Relaxed structures from a DFT study of Hf on Al's site in Al7BN8 (Cm)

They can include metastable forms and reference structures, such as a clean host or a free molecule. Learned potentials proposed many of the starting structures, and made any amorphous part.

A periodic cell (Al41B6HfN48, charge -1), relaxed in r2SCAN:
96
Lattice="9.7657 0 0.0055 4.8829 -9.1373 0.0027 -0.0177 0 -10.5579" pbc="T T T"
Al 4.988 -6.113 -10.532
N 12.883 -6.14 -10.508
Al 9.746 -6.037 -10.543
Al 4.865 -3.104 -10.546
N 8 -3.001 -10.509
Al 9.872 -3.029 -10.529
N 3.122 -0.004 -10.527
Al 9.63 -0.002 -10.499
N 5.481 -7.64 -9.639
Al 7.352 -7.639 -9.624
Al 2.48 -4.627 -9.631
N 5.483 -4.582 -9.631
N 10.367 -4.56 -9.629
Al 7.363 -4.514 -9.626
N 5.534 -1.698 -9.552
Al 2.47 -1.506 -9.626
N 10.362 -1.502 -9.634
Al 12.356 -7.69 -9.502
N 10.416 -7.443 -9.547
Al 7.474 -1.451 -9.506
Al 4.877 -7.641 -7.861
Al 9.759 -1.501 -7.857
N 7.921 -7.753 -7.789
Al 9.847 -7.58 -7.795
N 3.022 -4.631 -7.795
Al 4.93 -4.611 -7.85
N 7.908 -4.513 -7.792
Al 9.815 -4.533 -7.848
Al 4.968 -1.561 -7.798
N 3.043 -1.393 -7.792
N 12.762 -7.282 -7.665
N 7.877 -1.86 -7.669
Al 7.432 -0.003 -7.179
N 5.524 -6.124 -6.99
Al 7.359 -6.123 -6.973
N 10.561 -6.026 -6.978
B 12.218 -6.016 -6.951
N 5.678 -3.116 -6.98
B 7.333 -3.127 -6.952
Al 2.474 -3.02 -6.976
N 10.405 -3.018 -6.987
N 0.834 -0.002 -7.009
B 2.452 -0.004 -7.002
N 5.553 -0.001 -7.029
N 12.741 -6.033 -5.354
N 7.857 -3.11 -5.358
N 2.99 -0.003 -5.399
Al 4.867 -6.099 -5.274
Al 9.867 -6.055 -5.256
Al 4.983 -3.087 -5.257
Al 9.748 -3.043 -5.271
Al 0.103 -0.002 -5.278
Al 4.894 -0.001 -5.314
N 8 -0.002 -5.345
N 7.993 -6.098 -5.236
N 3.11 -3.044 -5.24
Al 12.254 -7.637 -4.451
Al 7.371 -1.505 -4.454
N 5.491 -7.603 -4.36
Al 7.362 -7.598 -4.375
N 10.369 -7.617 -4.417
Al 2.479 -1.545 -4.377
N 5.486 -1.523 -4.421
N 10.373 -1.538 -4.358
N 5.479 -4.61 -4.328
Al 7.359 -4.618 -4.331
Al 2.477 -4.525 -4.334
N 10.362 -4.531 -4.325
Al 9.809 -7.572 -2.664
Al 4.926 -1.571 -2.667
N 12.804 -7.724 -2.619
Al 4.947 -7.631 -2.589
Al 4.944 -4.564 -2.56
Al 9.826 -4.577 -2.557
Al 9.831 -1.51 -2.586
N 7.923 -1.42 -2.622
N 7.903 -7.496 -2.522
N 7.909 -4.697 -2.486
N 3.026 -4.447 -2.489
N 3.02 -1.649 -2.525
N 5.709 -0.002 -1.995
B 7.359 -0.004 -1.912
N 5.698 -6.095 -1.731
B 7.33 -6.081 -1.702
N 10.416 -6.113 -1.712
Al 12.268 -6.135 -1.685
B 2.448 -3.062 -1.706
N 5.534 -3.028 -1.714
Al 7.386 -3.009 -1.686
N 10.582 -3.045 -1.728
N 0.62 -0.002 -1.684
Al 2.466 -0.004 -1.698
N 7.712 -0.002 -0.382
N 7.868 -6.087 -0.114
N 2.987 -3.055 -0.117
Hf 5.237 -0.002 -0.007

A periodic cell (Al41B6HfN48, charge -3), relaxed in r2SCAN:
96
Lattice="9.7657 0 0.0055 4.8829 -9.1373 0.0027 -0.0177 0 -10.5579" pbc="T T T"
N 12.878 -6.154 -10.486
Al 4.981 -6.099 -10.525
Al 9.754 -6.038 -10.542
Al 4.871 -3.099 -10.543
N 7.994 -2.984 -10.488
Al 9.863 -3.038 -10.523
Al 9.686 0.001 -10.546
N 5.488 -7.637 -9.651
Al 7.367 -7.625 -9.691
Al 2.484 -1.514 -9.694
Al 2.483 -4.645 -9.598
N 5.483 -4.575 -9.608
N 10.368 -4.562 -9.607
Al 7.365 -4.494 -9.594
N 5.548 -1.688 -9.55
N 10.369 -1.501 -9.647
Al 12.367 -7.715 -9.492
N 10.43 -7.447 -9.546
Al 7.484 -1.421 -9.496
N 7.932 -7.732 -7.871
Al 4.895 -7.632 -7.866
Al 9.775 -1.505 -7.862
N 3.051 -1.408 -7.874
Al 9.855 -7.589 -7.794
N 3.031 -4.628 -7.762
Al 4.94 -4.601 -7.828
N 7.917 -4.511 -7.76
Al 9.825 -4.536 -7.826
Al 4.973 -1.549 -7.798
N 12.782 -7.28 -7.657
N 7.896 -1.86 -7.661
Al 7.438 0 -7.161
N 0.822 0 -7.056
B 2.474 -0.001 -7.082
Al 7.381 -6.153 -6.954
N 5.543 -6.12 -6.986
N 10.572 -6.03 -6.966
N 5.69 -3.107 -6.969
Al 2.499 -2.986 -6.956
N 10.426 -3.016 -6.984
N 5.559 0 -7
B 12.244 -6.013 -6.933
B 7.361 -3.127 -6.934
N 2.975 0 -5.627
Al 4.904 -6.108 -5.256
N 12.769 -6.022 -5.348
N 7.887 -3.117 -5.349
Al 9.788 -3.03 -5.255
Al 0.149 0 -5.288
Al 4.845 0 -5.261
N 8.03 -0.001 -5.337
N 8.005 -6.146 -5.208
Al 9.875 -6.061 -5.24
Al 4.993 -3.077 -5.243
N 3.123 -2.993 -5.21
N 5.531 -7.609 -4.361
N 10.408 -7.604 -4.415
Al 12.281 -7.634 -4.433
N 5.524 -1.533 -4.417
Al 7.398 -1.505 -4.436
N 10.413 -1.528 -4.359
Al 7.447 -7.745 -4.289
N 5.496 -4.607 -4.322
Al 7.381 -4.639 -4.314
Al 2.499 -4.5 -4.316
N 10.38 -4.531 -4.32
Al 2.564 -1.393 -4.292
Al 9.734 -7.633 -2.679
Al 4.851 -1.504 -2.681
N 12.853 -7.733 -2.608
Al 5.009 -7.616 -2.585
Al 9.894 -1.521 -2.583
N 7.973 -1.409 -2.611
N 7.916 -4.622 -2.473
Al 9.826 -4.598 -2.548
N 3.035 -4.515 -2.475
Al 4.945 -4.541 -2.55
N 7.867 -7.269 -2.407
N 2.984 -1.869 -2.412
N 5.776 0 -1.973
Al 2.569 0 -1.919
B 7.409 -0.002 -1.907
Al 12.272 -6.172 -1.681
N 10.416 -6.149 -1.713
N 5.685 -6.046 -1.704
B 7.344 -6.009 -1.674
B 2.46 -3.128 -1.676
N 10.567 -3.092 -1.701
N 5.531 -2.989 -1.714
Al 7.386 -2.966 -1.683
N 0.685 0.001 -1.708
N 7.769 0.001 -0.376
N 7.877 -6.024 -0.069
N 2.994 -3.113 -0.073
N 3.147 0 -0.048
Hf 5.232 0.001 -0.021

A periodic cell (Al41B6HfN48, charge -2, atomic moments summing to 0.5 μB), relaxed in r2SCAN:
96
Lattice="9.7657 0 0.0055 4.8829 -9.1373 0.0027 -0.0177 0 -10.5579" pbc="T T T"
N 12.885 -6.154 -10.508
Al 4.993 -6.128 -10.53
N 8.002 -2.988 -10.51
Al 9.875 -3.013 -10.527
N 3.163 -0.004 -10.512
Hf 5.35 0 -10.511
Al 9.63 -0.002 -10.466
N 5.52 -7.633 -9.645
Al 7.387 -7.648 -9.629
Al 2.47 -4.641 -9.636
N 5.477 -4.598 -9.635
Al 7.353 -4.503 -9.631
N 10.36 -4.544 -9.634
Al 2.504 -1.497 -9.631
N 10.401 -1.508 -9.641
Al 12.324 -7.709 -9.483
N 10.379 -7.377 -9.544
N 5.497 -1.763 -9.547
Al 7.44 -1.433 -9.485
Al 4.859 -7.681 -7.884
Al 4.923 -4.621 -7.855
Al 9.807 -4.522 -7.853
Al 9.74 -1.462 -7.88
N 7.931 -7.751 -7.778
Al 9.851 -7.574 -7.798
N 3.012 -4.626 -7.798
N 7.898 -4.517 -7.794
Al 4.97 -1.568 -7.801
N 3.051 -1.394 -7.781
N 12.747 -7.274 -7.666
N 7.861 -1.869 -7.669
Al 7.425 -0.002 -7.206
N 5.511 -6.14 -6.998
Al 7.347 -6.132 -6.978
N 10.551 -6.012 -6.969
B 12.205 -6.016 -6.959
N 5.67 -3.13 -6.971
B 7.321 -3.127 -6.961
Al 2.464 -3.011 -6.981
N 10.393 -3.001 -6.995
N 0.863 -0.002 -6.995
B 2.46 -0.004 -6.997
N 5.541 -0.002 -7.019
N 12.736 -6.032 -5.358
N 7.853 -3.111 -5.361
N 2.998 -0.003 -5.382
N 8.001 -0.003 -5.351
Al 4.863 -6.106 -5.282
Al 9.857 -6.054 -5.253
Al 4.975 -3.088 -5.255
Al 9.745 -3.035 -5.279
Al 0.106 -0.002 -5.283
Al 4.894 -0.002 -5.306
N 7.984 -6.099 -5.236
N 3.101 -3.044 -5.239
Al 12.253 -7.637 -4.456
Al 7.371 -1.506 -4.458
N 5.492 -7.604 -4.359
Al 7.364 -7.601 -4.364
N 10.368 -7.613 -4.414
Al 2.48 -1.543 -4.367
N 5.485 -1.528 -4.416
N 10.374 -1.537 -4.356
N 5.476 -4.616 -4.334
Al 7.356 -4.616 -4.332
Al 2.473 -4.527 -4.335
N 10.359 -4.525 -4.332
Al 4.929 -1.56 -2.651
N 12.813 -7.717 -2.63
Al 4.953 -7.639 -2.583
Al 9.813 -7.582 -2.649
Al 4.944 -4.568 -2.565
Al 9.826 -4.573 -2.563
Al 9.837 -1.503 -2.58
N 7.931 -1.426 -2.631
N 7.907 -7.496 -2.518
N 7.909 -4.692 -2.49
N 3.027 -4.452 -2.493
N 3.023 -1.649 -2.521
N 5.726 -0.002 -2.005
B 7.354 -0.004 -1.921
N 5.698 -6.094 -1.735
B 7.329 -6.075 -1.697
N 10.418 -6.105 -1.719
Al 12.269 -6.141 -1.684
B 2.447 -3.069 -1.7
N 5.535 -3.035 -1.72
Al 7.386 -3.003 -1.686
N 10.58 -3.045 -1.732
N 0.632 -0.002 -1.674
Al 2.488 -0.004 -1.664
N 7.715 -0.002 -0.408
N 7.861 -6.067 -0.125
N 2.979 -3.076 -0.128
Al 9.748 -6.016 0.003
Al 4.865 -3.126 0.002

A periodic cell (Al41B6HfN48, atomic moments summing to 0.4 μB), relaxed in r2SCAN:
96
Lattice="9.7657 0 0.0055 4.8829 -9.1373 0.0027 -0.0177 0 -10.5579" pbc="T T T"
Al 4.862 -3.113 -10.554
Al 4.992 -6.111 -10.54
N 12.886 -6.118 -10.523
N 8.004 -3.03 -10.525
Al 9.875 -3.037 -10.537
N 3.1 -0.007 -10.53
Al 9.67 -0.005 -10.534
N 5.463 -7.649 -9.638
Al 7.339 -7.64 -9.629
N 10.417 -7.449 -9.555
Al 2.482 -4.616 -9.639
N 5.487 -4.585 -9.634
N 10.371 -4.564 -9.632
Al 7.364 -4.533 -9.636
N 5.535 -1.698 -9.558
Al 2.457 -1.511 -9.631
Al 7.448 -1.528 -9.553
N 10.344 -1.498 -9.634
Al 12.33 -7.62 -9.55
Al 4.941 -4.606 -7.854
Al 9.825 -4.542 -7.852
N 7.916 -7.749 -7.799
Al 4.918 -7.624 -7.85
Al 9.836 -7.588 -7.801
N 3.029 -4.664 -7.801
N 7.915 -4.486 -7.799
Al 4.956 -1.56 -7.803
Al 9.8 -1.523 -7.846
N 3.036 -1.401 -7.801
N 12.788 -7.367 -7.709
N 7.904 -1.783 -7.712
Al 7.408 -0.006 -7.093
N 5.535 -6.112 -6.989
Al 7.37 -6.108 -6.976
N 10.576 -6.048 -6.99
B 12.222 -6.049 -6.965
N 5.693 -3.099 -6.992
B 7.339 -3.102 -6.967
Al 2.486 -3.042 -6.978
N 10.417 -3.034 -6.987
N 0.827 -0.005 -7.014
B 2.45 -0.006 -7.001
N 5.545 -0.005 -7.027
N 12.744 -6.059 -5.372
N 7.862 -3.091 -5.376
N 2.986 -0.006 -5.409
Al 4.873 -6.099 -5.275
Al 9.88 -6.064 -5.26
Al 4.998 -3.084 -5.262
Al 9.756 -3.05 -5.273
Al 0.11 -0.005 -5.272
Al 4.888 -0.005 -5.307
N 8.003 -0.006 -5.314
N 8.007 -6.099 -5.247
N 3.124 -3.049 -5.249
N 5.494 -7.602 -4.364
Al 7.368 -7.596 -4.38
N 10.375 -7.626 -4.412
Al 12.258 -7.645 -4.423
Al 2.486 -4.532 -4.35
Al 2.484 -1.553 -4.383
N 5.493 -1.521 -4.415
Al 7.376 -1.506 -4.425
N 10.377 -1.545 -4.362
N 5.488 -4.611 -4.339
Al 7.368 -4.618 -4.347
N 10.372 -4.538 -4.336
Al 9.817 -7.573 -2.661
Al 4.934 -1.575 -2.663
N 12.809 -7.735 -2.583
Al 4.955 -7.631 -2.592
Al 4.951 -4.568 -2.57
Al 9.833 -4.579 -2.568
Al 9.839 -1.517 -2.59
N 7.929 -1.415 -2.585
N 7.912 -7.502 -2.526
N 7.915 -4.702 -2.5
N 3.033 -4.448 -2.503
N 3.028 -1.649 -2.529
N 5.73 -0.005 -1.968
B 7.365 -0.007 -1.877
N 5.704 -6.099 -1.736
B 7.333 -6.087 -1.711
N 10.42 -6.112 -1.715
Al 12.269 -6.119 -1.695
B 2.45 -3.063 -1.715
N 5.537 -3.035 -1.717
Al 7.386 -3.031 -1.698
N 10.588 -3.048 -1.732
N 0.629 -0.005 -1.701
Al 2.469 -0.006 -1.715
N 7.743 -0.005 -0.272
N 7.867 -6.099 -0.119
N 2.984 -3.051 -0.121
Al 9.762 -6.035 0.006
Hf 5.188 -0.005 -0.009

A periodic cell (Al41B6HfN48, charge -5), relaxed in r2SCAN:
96
Lattice="9.7657 0 0.0055 4.8829 -9.1373 0.0027 -0.0177 0 -10.5579" pbc="T T T"
Al 5.015 -6.084 -10.548
Al 9.678 -6.047 -10.48
N 12.9 -6.047 -10.507
Al 4.797 -3.095 -10.485
N 8.018 -3.096 -10.511
Al 9.899 -3.058 -10.544
Al 0.116 -0.002 -10.539
N 2.974 -0.006 -10.376
N 5.485 -7.607 -9.612
Al 12.324 -7.553 -9.601
N 10.436 -7.521 -9.595
Al 7.44 -4.683 -9.565
N 5.535 -4.586 -9.643
N 10.419 -4.555 -9.639
Al 2.557 -4.46 -9.568
N 5.548 -1.619 -9.601
Al 7.438 -1.59 -9.606
N 10.368 -1.534 -9.608
Al 7.402 -7.505 -9.526
Al 2.52 -1.64 -9.527
Al 9.699 -7.563 -7.858
Al 9.747 -4.639 -7.892
Al 4.865 -4.505 -7.895
Al 4.82 -1.574 -7.86
Al 4.956 -7.588 -7.832
N 12.804 -7.546 -7.756
N 7.914 -1.597 -7.762
Al 9.835 -1.556 -7.83
N 2.979 -4.918 -7.692
N 7.862 -4.224 -7.689
N 7.814 -7.864 -7.64
N 2.938 -1.281 -7.64
Al 7.416 -6.035 -7.159
Al 2.532 -3.108 -7.161
B 12.2 -6.163 -6.958
N 10.575 -6.136 -6.96
N 5.53 -6.039 -7.016
N 10.413 -3.102 -7.014
N 5.69 -3.004 -6.964
B 7.315 -2.98 -6.961
N 0.74 -0.004 -6.981
N 5.474 0.001 -7.023
Al 7.318 -0.002 -6.967
B 2.419 -0.004 -6.934
Al 4.866 -6.076 -5.306
N 7.984 -6.053 -5.328
Al 9.849 -6.106 -5.253
N 12.735 -6.149 -5.34
N 3.101 -3.09 -5.33
Al 9.749 -3.066 -5.303
Al 4.965 -3.036 -5.256
N 7.851 -2.994 -5.346
Al 0.06 -0.003 -5.257
N 2.952 -0.002 -5.314
Al 4.844 -0.001 -5.286
N 7.949 -0.003 -5.215
N 5.471 -7.585 -4.406
Al 7.341 -7.544 -4.433
Al 2.473 -4.569 -4.409
N 5.474 -4.579 -4.364
Al 7.356 -4.574 -4.408
N 10.357 -4.562 -4.359
Al 2.458 -1.598 -4.435
N 10.354 -1.557 -4.402
Al 12.234 -7.655 -4.293
N 10.342 -7.644 -4.343
N 5.46 -1.498 -4.348
Al 7.352 -1.49 -4.296
Al 9.721 -7.73 -2.562
Al 5.063 -7.608 -2.591
N 7.785 -7.346 -2.631
N 7.89 -4.629 -2.587
Al 9.798 -4.632 -2.578
N 3.01 -4.515 -2.587
Al 4.915 -4.509 -2.582
N 2.906 -1.794 -2.632
Al 9.947 -1.534 -2.587
Al 4.842 -1.412 -2.567
N 12.938 -7.722 -2.504
N 8.057 -1.425 -2.508
N 6.084 -0.005 -1.928
B 7.31 -6.065 -1.821
N 5.659 -6.034 -1.768
B 2.43 -3.079 -1.823
N 10.544 -3.105 -1.762
B 7.542 -0.003 -1.777
N 10.394 -6.16 -1.697
Al 12.261 -6.116 -1.676
N 5.511 -2.981 -1.701
Al 7.378 -3.027 -1.68
N 0.755 -0.002 -1.729
Al 2.683 -0.001 -1.711
N 7.83 -6.09 -0.34
N 2.95 -3.055 -0.344
Hf 9.945 -9.135 -0.136
N 7.967 -0.003 -0.063

A periodic cell (Al41B6HfN48, charge -4, atomic moments summing to 0.5 μB), relaxed in r2SCAN:
96
Lattice="9.7657 0 0.0055 4.8829 -9.1373 0.0027 -0.0177 0 -10.5579" pbc="T T T"
Al 14.565 -9.136 -10.503
N 12.879 -6.17 -10.483
Al 4.985 -6.113 -10.524
N 7.995 -2.969 -10.487
Al 9.867 -3.022 -10.521
Hf 5.373 0.001 -10.502
N 5.533 -7.626 -9.662
Al 7.407 -7.64 -9.695
Al 2.524 -1.497 -9.699
N 10.415 -1.508 -9.66
Al 2.473 -4.655 -9.604
N 5.479 -4.591 -9.612
Al 7.357 -4.483 -9.6
N 10.362 -4.544 -9.61
Al 12.336 -7.74 -9.472
N 10.397 -7.371 -9.54
N 5.516 -1.767 -9.543
Al 7.453 -1.4 -9.473
Al 4.873 -7.679 -7.898
N 7.942 -7.73 -7.857
Al 9.755 -1.46 -7.895
N 3.063 -1.411 -7.861
Al 9.859 -7.581 -7.796
N 3.023 -4.625 -7.766
Al 4.934 -4.62 -7.832
N 7.907 -4.512 -7.762
Al 9.817 -4.519 -7.831
Al 4.98 -1.554 -7.8
N 12.764 -7.27 -7.658
N 7.879 -1.867 -7.66
Al 7.429 0 -7.189
B 2.477 -0.003 -7.073
N 10.43 -9.135 -6.986
Al 7.372 -6.16 -6.959
N 5.531 -6.147 -6.995
N 10.565 -6.01 -6.961
N 5.682 -3.127 -6.963
Al 2.486 -2.978 -6.962
N 10.412 -2.991 -6.993
N 0.857 -0.001 -7.039
B 12.229 -6.007 -6.938
B 7.344 -3.131 -6.94
N 2.981 -0.001 -5.609
N 7.884 -3.116 -5.351
Al 4.902 -6.116 -5.266
N 12.767 -6.02 -5.35
Al 9.785 -3.021 -5.262
Al 0.156 0 -5.29
Al 4.847 0 -5.251
N 8.034 0 -5.348
N 7.998 -6.142 -5.207
Al 9.868 -6.058 -5.24
Al 4.986 -3.08 -5.241
N 3.115 -2.996 -5.212
N 5.536 -7.61 -4.357
N 10.407 -7.597 -4.414
Al 12.279 -7.635 -4.442
N 5.523 -1.54 -4.414
Al 7.396 -1.503 -4.443
N 10.417 -1.527 -4.355
Al 7.454 -7.744 -4.279
N 5.491 -4.613 -4.326
Al 7.376 -4.634 -4.317
Al 2.493 -4.503 -4.319
N 10.374 -4.525 -4.324
Al 2.569 -1.395 -4.282
Al 9.732 -7.652 -2.671
Al 4.847 -1.487 -2.671
N 12.857 -7.725 -2.621
Al 5.01 -7.622 -2.58
Al 9.822 -4.596 -2.551
Al 4.94 -4.542 -2.554
Al 9.895 -1.514 -2.577
N 7.977 -1.413 -2.623
N 7.912 -4.616 -2.478
N 3.03 -4.523 -2.48
N 7.863 -7.265 -2.403
N 2.977 -1.875 -2.409
N 5.795 0 -1.985
Al 2.586 -0.001 -1.873
B 7.398 0 -1.917
N 5.572 -9.136 -1.692
Al 12.267 -6.181 -1.677
N 10.411 -6.146 -1.722
N 5.681 -6.045 -1.71
B 7.34 -6.002 -1.668
B 2.456 -3.138 -1.669
N 10.564 -3.092 -1.706
N 5.529 -2.992 -1.724
Al 7.383 -2.958 -1.681
N 7.775 -0.002 -0.4
N 7.871 -6.009 -0.082
N 2.987 -3.129 -0.084
N 8.095 -9.136 -0.037
Al 9.757 -6.011 0.004
Al 4.872 -3.125 0.001

A periodic cell (Al104B15HfN120, charge +1), relaxed in r2SCAN:
240
Lattice="9.7746 -9.1373 5.2844 -9.7746 -9.1373 -5.2844 4.8652 -9.1373 -10.5552" pbc="T T T"
Al 0.057 -22.858 -13.135
Al 0.065 -19.795 -13.126
N -1.856 -19.668 -13.076
Al 0.114 -16.757 -13.068
Al -4.857 -16.74 -13.104
Al 0.066 -13.684 -13.129
N -1.808 -16.883 -12.921
N 0.81 -21.326 -12.287
N 0.659 -18.292 -12.253
N -4.234 -15.228 -12.271
N 0.815 -15.21 -12.274
B -2.439 -18.293 -12.203
Al -2.396 -15.194 -12.2
N 2.969 -21.323 -10.673
N 2.968 -15.226 -10.673
N -1.917 -12.182 -10.678
N -1.918 -18.293 -10.641
Al 4.867 -15.229 -10.55
Al -0.017 -12.178 -10.551
N 3.114 -24.364 -10.534
Al 0.118 -21.322 -10.529
Al -0.013 -18.283 -10.536
N 3.128 -18.274 -10.525
Al -4.904 -15.226 -10.549
N -1.756 -15.217 -10.494
Al 0.12 -15.22 -10.512
N 3.125 -12.177 -10.53
N 5.444 -25.914 -9.631
Al 2.476 -22.874 -9.641
N 5.492 -22.817 -9.632
N 0.607 -19.778 -9.627
Al 2.486 -19.766 -9.638
N 5.488 -19.823 -9.633
N 0.602 -16.777 -9.632
Al 2.486 -16.783 -9.639
N -4.28 -16.724 -9.635
Al -2.399 -16.72 -9.624
N 5.486 -16.724 -9.632
N -4.282 -13.729 -9.636
Al -2.402 -13.725 -9.622
N 0.607 -13.671 -9.628
Al 2.487 -13.668 -9.639
N 5.486 -13.731 -9.632
N 0.598 -10.681 -9.633
Al 2.475 -10.692 -9.639
N 5.493 -10.631 -9.633
Al 4.945 -22.853 -7.852
Al 0.067 -19.81 -7.851
Al 4.949 -19.784 -7.855
Al 4.949 -16.763 -7.855
Al 0.067 -16.739 -7.851
Al 9.828 -16.739 -7.852
Al -4.821 -13.696 -7.858
Al 0.068 -13.713 -7.851
Al 4.949 -13.693 -7.854
Al -4.816 -10.681 -7.875
Al 0.062 -10.646 -7.855
N 3.031 -22.974 -7.8
N 7.921 -22.725 -7.797
N 7.914 -19.923 -7.795
Al 9.832 -19.803 -7.849
N 3.033 -19.674 -7.797
N 3.031 -16.876 -7.797
N -1.851 -16.625 -7.788
N 7.913 -16.626 -7.796
N -1.85 -13.825 -7.788
N 7.915 -13.832 -7.796
N 3.033 -13.575 -7.797
N -6.733 -10.806 -7.832
N 3.033 -10.777 -7.8
Al 4.949 -10.669 -7.85
N -1.854 -10.531 -7.8
N 3.019 -7.491 -7.794
N 0.655 -21.322 -6.991
Al 2.494 -21.323 -6.985
N 5.701 -21.322 -7.013
B 7.327 -21.307 -6.986
N 10.42 -21.312 -6.982
N 0.818 -18.274 -7.013
B 2.447 -18.274 -6.998
N 5.537 -18.274 -6.993
Al 7.377 -18.272 -6.978
N 10.582 -18.271 -7.007
N -4.067 -15.227 -7.015
B -2.436 -15.227 -6.991
N 0.655 -15.226 -6.992
Al 2.495 -15.227 -6.984
N 5.7 -15.228 -7.015
B 7.329 -15.231 -6.994
N 10.416 -15.23 -6.986
B -7.32 -12.201 -7.013
N -4.231 -12.181 -6.996
Al -2.389 -12.179 -6.978
N 0.818 -12.177 -7.014
B 2.448 -12.178 -6.997
N 5.54 -12.179 -6.993
Al 7.379 -12.19 -6.971
N -4.062 -9.136 -7.04
B -2.434 -9.135 -7.015
N 0.642 -9.136 -6.985
Al 2.481 -9.14 -6.975
N 5.706 -9.133 -6.998
N 2.977 -18.275 -5.4
N 12.733 -18.275 -5.39
N -1.907 -15.228 -5.396
N 7.858 -15.229 -5.396
N -6.785 -12.214 -5.41
N 2.975 -12.173 -5.405
N -1.939 -9.13 -5.392
N 2.972 -6.093 -5.398
N 3.132 -21.329 -5.262
Al 5.008 -21.321 -5.256
Al 0.127 -18.272 -5.256
Al 4.877 -18.274 -5.279
N 8.014 -18.273 -5.253
Al 9.889 -18.271 -5.251
Al -0.009 -15.227 -5.278
N 3.134 -15.224 -5.259
Al 5.011 -15.225 -5.26
Al 9.755 -15.229 -5.271
Al -4.885 -12.197 -5.28
N -1.749 -12.183 -5.255
Al 0.126 -12.179 -5.258
Al 4.875 -12.179 -5.278
N -6.585 -9.262 -5.334
Al -4.691 -9.18 -5.285
Al -0.024 -9.132 -5.272
N 3.127 -9.132 -5.254
Al 0.112 -6.092 -5.253
N 8.016 -12.183 -5.248
Al 5.003 -9.137 -5.24
N 0.612 -19.821 -4.358
Al 2.491 -19.838 -4.385
N 5.496 -19.772 -4.362
Al 7.376 -19.761 -4.364
Al -2.391 -16.782 -4.364
N 5.495 -16.775 -4.362
Al 7.376 -16.782 -4.367
N 0.615 -16.723 -4.357
Al 2.495 -16.716 -4.378
Al 12.251 -16.719 -4.358
N -4.269 -13.686 -4.357
Al -2.389 -13.675 -4.365
N 0.61 -13.728 -4.362
Al 2.489 -13.728 -4.388
N 5.498 -13.676 -4.364
Al 7.378 -13.675 -4.364
Al -7.272 -10.7 -4.368
Al -2.38 -10.704 -4.354
N 5.49 -10.687 -4.35
N 0.603 -10.629 -4.357
Al 2.487 -10.622 -4.367
Hf -7.161 -7.632 -4.351
N -4.369 -7.583 -4.354
Al -2.418 -7.576 -4.361
N 0.599 -7.638 -4.355
Al 2.483 -7.645 -4.363
N 0.602 -4.544 -4.357
Al 2.485 -4.539 -4.368
N 10.375 -16.725 -4.349
N 10.374 -13.735 -4.349
N -4.26 -10.703 -4.349
Al 7.371 -10.707 -4.34
Al 0.075 -16.758 -2.583
Al 9.839 -16.762 -2.572
Al 4.961 -16.735 -2.59
N 3.039 -13.813 -2.552
Al 0.071 -13.684 -2.587
Al 4.962 -13.704 -2.593
Al 9.839 -13.692 -2.571
Al 0.079 -10.67 -2.576
Al 4.953 -10.643 -2.574
Al 0.063 -7.602 -2.578
Al 4.955 -7.623 -2.572
Al 0.074 -4.581 -2.575
N -1.84 -16.875 -2.518
N 7.923 -16.877 -2.519
N 3.041 -16.62 -2.522
N -1.842 -13.58 -2.519
N 7.924 -13.576 -2.517
N -1.837 -10.789 -2.515
N 7.923 -10.787 -2.505
N 3.036 -10.526 -2.525
N 3.036 -7.738 -2.522
N -1.867 -7.489 -2.523
N -1.842 -4.689 -2.514
N 3.035 -4.449 -2.524
Al 2.502 -18.305 -1.766
B 2.46 -15.179 -1.777
N 0.667 -18.272 -1.714
Al -2.387 -15.227 -1.708
N 0.832 -15.218 -1.742
N 5.556 -15.221 -1.734
Al 7.396 -15.224 -1.71
N 10.582 -15.228 -1.724
B 12.212 -15.226 -1.705
B -2.426 -12.187 -1.714
N 0.666 -12.182 -1.713
Al 2.505 -12.17 -1.71
N 5.707 -12.179 -1.733
B 7.341 -12.178 -1.711
Al -2.368 -9.149 -1.692
N 0.82 -9.133 -1.735
B 2.453 -9.13 -1.721
N 5.544 -9.134 -1.71
Al 7.385 -9.136 -1.69
B -2.422 -6.077 -1.706
N 0.656 -6.094 -1.714
Al 2.498 -6.096 -1.702
Al -2.38 -3.039 -1.699
N 0.826 -3.045 -1.736
N 3.028 -15.114 -0.195
N 7.868 -12.177 -0.113
N 2.984 -9.129 -0.122
Al 0.108 -15.201 0.004
Al 4.935 -15.168 -0.024
N 7.998 -15.229 0.032
Al 0 -12.176 0.001
N 3.15 -12.153 0.016
Al 5.027 -12.163 0.025
Al 9.766 -12.18 0.007
Al 0.138 -9.135 0.026
Al 4.884 -9.13 0.006
N 8.026 -9.133 0.033
N 3.142 -6.098 0.021
Al 5.018 -6.094 0.027
Al 0.133 -3.05 0.022
Al -0.025 -0.023 -0.013
N 5.517 -13.708 0.934
Al 7.397 -13.722 0.925
Al 2.502 -13.612 0.918
Al 2.503 -10.672 0.913
N 5.506 -10.624 0.929
Al 7.387 -10.621 0.921
Al 2.5 -7.582 0.915
N 5.505 -7.638 0.928
Al 2.501 -4.619 0.916
Al 9.848 -10.651 2.701
N 7.934 -10.531 2.766
B 7.343 -9.135 3.563
